Relaxed structures: LiBaInSb2

In LiBaInSb2, every In atom was replaced by Al, Ga or Tl. Each began in the structure of LiBaInSb2, and the atoms and the lattice relaxed within its symmetry.

LiBaInSb2 (I-4m2), relaxed in SOGGA11 (VASP):
{"group": "I-4m2", "cell": {"a": 4.57, "c": 14.63}, "sites": [["Ba", "2c", 0, 0.5, 0.25], ["In", "2b", 0, 0, 0.5], ["Li", "2a", 0, 0, 0], ["Sb", "4f", 0, 0.5, 0.623]]}

LiBaAlSb2 (I-4m2), relaxed in SOGGA11 (VASP):
{"group": "I-4m2", "cell": {"a": 4.423, "c": 14.479}, "sites": [["Al", "2b", 0, 0, 0.5], ["Ba", "2c", 0, 0.5, 0.25], ["Li", "2a", 0, 0, 0], ["Sb", "4f", 0, 0.5, 0.6135]]}

LiBaGaSb2 (I-4m2), relaxed in PBEsol (Quantum ESPRESSO):
{"group": "I-4m2", "cell": {"a": 4.39, "c": 14.031}, "sites": [["Ba", "2c", 0, 0.5, 0.25], ["Ga", "2b", 0, 0, 0.5], ["Li", "2a", 0, 0, 0], ["Sb", "4f", 0, 0.5, 0.6201]]}

LiBaGaSb2 (I-4m2), relaxed in SOGGA11 (VASP):
{"group": "I-4m2", "cell": {"a": 4.445, "c": 14.248}, "sites": [["Ba", "2c", 0, 0.5, 0.25], ["Ga", "2b", 0, 0, 0.5], ["Li", "2a", 0, 0, 0], ["Sb", "4f", 0, 0.5, 0.6167]]}

LiBaTlSb2 (I-4m2), relaxed in SOGGA11 (VASP):
{"group": "I-4m2", "cell": {"a": 4.725, "c": 13.959}, "sites": [["Ba", "2c", 0, 0.5, 0.25], ["Li", "2a", 0, 0, 0], ["Sb", "4f", 0, 0.5, 0.6325], ["Tl", "2b", 0, 0, 0.5]]}

LiBaGaSb2 (I-4m2), held on the lattice of LiBaInSb2, relaxed in r2SCAN (VASP):
{"group": "I-4m2", "cell": {"a": 4.524, "c": 14.809}, "sites": [["Ba", "2c", 0, 0.5, 0.25], ["Ga", "2b", 0, 0, 0.5], ["Li", "2a", 0, 0, 0], ["Sb", "4f", 0, 0.5, 0.6142]]}

LiBaGaSb2 (I-4m2), held on the lattice of LiBaInSb2, relaxed in PBEsol (Quantum ESPRESSO):
{"group": "I-4m2", "cell": {"a": 4.503, "c": 14.34}, "sites": [["Ba", "2c", 0, 0.5, 0.25], ["Ga", "2b", 0, 0, 0.5], ["Li", "2a", 0, 0, 0], ["Sb", "4f", 0, 0.5, 0.6186]]}

LiBaGaSb2 (I-4m2), held on the lattice of LiBaInSb2, relaxed in SOGGA11 (VASP):
{"group": "I-4m2", "cell": {"a": 4.574, "c": 14.599}, "sites": [["Ba", "2c", 0, 0.5, 0.25], ["Ga", "2b", 0, 0, 0.5], ["Li", "2a", 0, 0, 0], ["Sb", "4f", 0, 0.5, 0.6139]]}
